Relaxed structures: Co(0001) on SnO2(101) (rutile structure)

The metal film is strained to fit the substrate, and the learned potential PET-MAD placed it. DFT then relaxed the substrate's upper half and the film's two nearest planes, with the rest of the film rigid.

The substrate's slab alone (48 O and 24 Sn atoms), relaxed in r2SCAN+rVV10:
72
Lattice="-5.7226 4.746 0 -5.7226 -9.4919 0 0 0 28.1201" pbc="T T F"
O -4.739 -6.239 5.5
O -7.601 -5.627 5.5
O -4.739 -1.494 5.5
O -7.601 -0.881 5.5
O -1.878 -0.881 5.5
O -4.739 3.252 5.5
Sn -6.362 -6.936 6.372
Sn -9.223 -4.93 6.372
Sn -3.501 -4.93 6.372
Sn -6.362 -2.191 6.372
Sn -3.501 -0.184 6.372
Sn -6.362 2.555 6.372
O -5.211 -8.584 7.063
O -5.211 -3.838 7.063
O -8.072 -3.282 7.063
O -2.349 -3.282 7.063
O -5.211 0.908 7.063
O -2.35 1.464 7.063
O -6.555 -6.2 8.25
O -9.416 -5.666 8.251
O -3.694 -5.666 8.251
O -6.555 -1.454 8.25
O -3.694 -0.92 8.251
O -6.555 3.292 8.25
Sn -8.227 -7.165 8.975
Sn -11.088 -4.701 8.975
Sn -5.366 -4.701 8.975
Sn -8.227 -2.419 8.975
Sn -2.504 -2.419 8.975
Sn -5.366 0.045 8.975
O -7.017 -3.824 9.797
O -9.879 -3.295 9.797
O -4.156 -3.295 9.797
O -7.017 0.922 9.797
O -1.295 0.922 9.797
O -4.156 1.451 9.797
O -8.321 -6.223 10.83
O -5.46 -5.642 10.83
O -8.321 -1.477 10.83
O -2.599 -1.477 10.83
O -5.46 -0.896 10.83
O -5.46 3.85 10.83
Sn -4.271 -7.073 11.648
Sn -7.133 -4.792 11.647
Sn -4.271 -2.327 11.648
Sn -7.133 -0.046 11.647
Sn -1.41 -0.046 11.647
Sn -4.271 2.419 11.648
O -5.95 -8.029 12.368
O -8.811 -3.836 12.368
O -3.089 -3.836 12.368
O -5.95 -3.283 12.368
O -3.089 0.911 12.368
O -5.95 1.463 12.368
O -4.424 -6.214 13.56
O -7.285 -5.651 13.56
O -4.424 -1.468 13.56
O -7.285 -0.905 13.56
O -1.563 -0.905 13.56
O -4.424 3.278 13.56
Sn -6.139 -7.301 14.249
Sn -9 -4.563 14.249
Sn -3.277 -4.563 14.249
Sn -6.139 -2.556 14.249
Sn -3.277 0.183 14.249
Sn -6.139 2.19 14.249
O -10.625 -3.868 15.119
O -4.902 -3.868 15.119
O -7.763 -3.251 15.12
O -2.041 -3.251 15.12
O -4.902 0.878 15.119
O -2.041 1.495 15.12

The strained film alone (60 Co atoms), relaxed in r2SCAN+rVV10:
60
Lattice="-5.7226 4.746 0 -5.7226 -9.4919 0 0 0 28.1201" pbc="T T F"
Co -6.72 -6.629 17.465
Co -4.431 -5.68 17.465
Co -8.628 -5.048 17.465
Co -6.339 -4.098 17.465
Co -10.535 -3.465 17.465
Co -4.05 -3.149 17.465
Co -8.246 -2.516 17.465
Co -1.761 -2.2 17.465
Co -5.957 -1.567 17.465
Co -3.668 -0.618 17.465
Co -7.865 0.015 17.465
Co -1.379 0.331 17.465
Co -5.576 0.964 17.465
Co -3.287 1.913 17.465
Co -5.194 3.495 17.465
Co -5.655 -9.378 19.372
Co -7.562 -7.796 19.372
Co -5.273 -6.847 19.372
Co -9.47 -6.214 19.372
Co -7.181 -5.265 19.372
Co -4.892 -4.316 19.372
Co -9.088 -3.683 19.372
Co -2.603 -3.366 19.372
Co -6.799 -2.734 19.372
Co -4.51 -1.784 19.372
Co -8.707 -1.152 19.372
Co -2.221 -0.835 19.372
Co -6.418 -0.202 19.372
Co -4.129 0.747 19.372
Co -6.036 2.329 19.372
Co -6.723 -6.635 21.393
Co -4.434 -5.686 21.393
Co -8.631 -5.053 21.393
Co -6.342 -4.104 21.393
Co -10.538 -3.471 21.393
Co -4.053 -3.155 21.393
Co -8.249 -2.522 21.393
Co -1.763 -2.205 21.393
Co -5.96 -1.573 21.393
Co -3.671 -0.624 21.393
Co -7.868 0.009 21.393
Co -1.382 0.326 21.393
Co -5.579 0.959 21.393
Co -3.29 1.908 21.393
Co -5.197 3.49 21.393
Co -5.706 -9.377 23.397
Co -7.613 -7.795 23.397
Co -5.324 -6.846 23.397
Co -9.521 -6.213 23.397
Co -7.232 -5.264 23.397
Co -4.943 -4.315 23.397
Co -9.139 -3.682 23.397
Co -2.654 -3.366 23.397
Co -6.85 -2.733 23.397
Co -4.561 -1.784 23.397
Co -8.758 -1.151 23.397
Co -2.272 -0.834 23.397
Co -6.469 -0.202 23.397
Co -4.18 0.748 23.397
Co -6.087 2.33 23.397
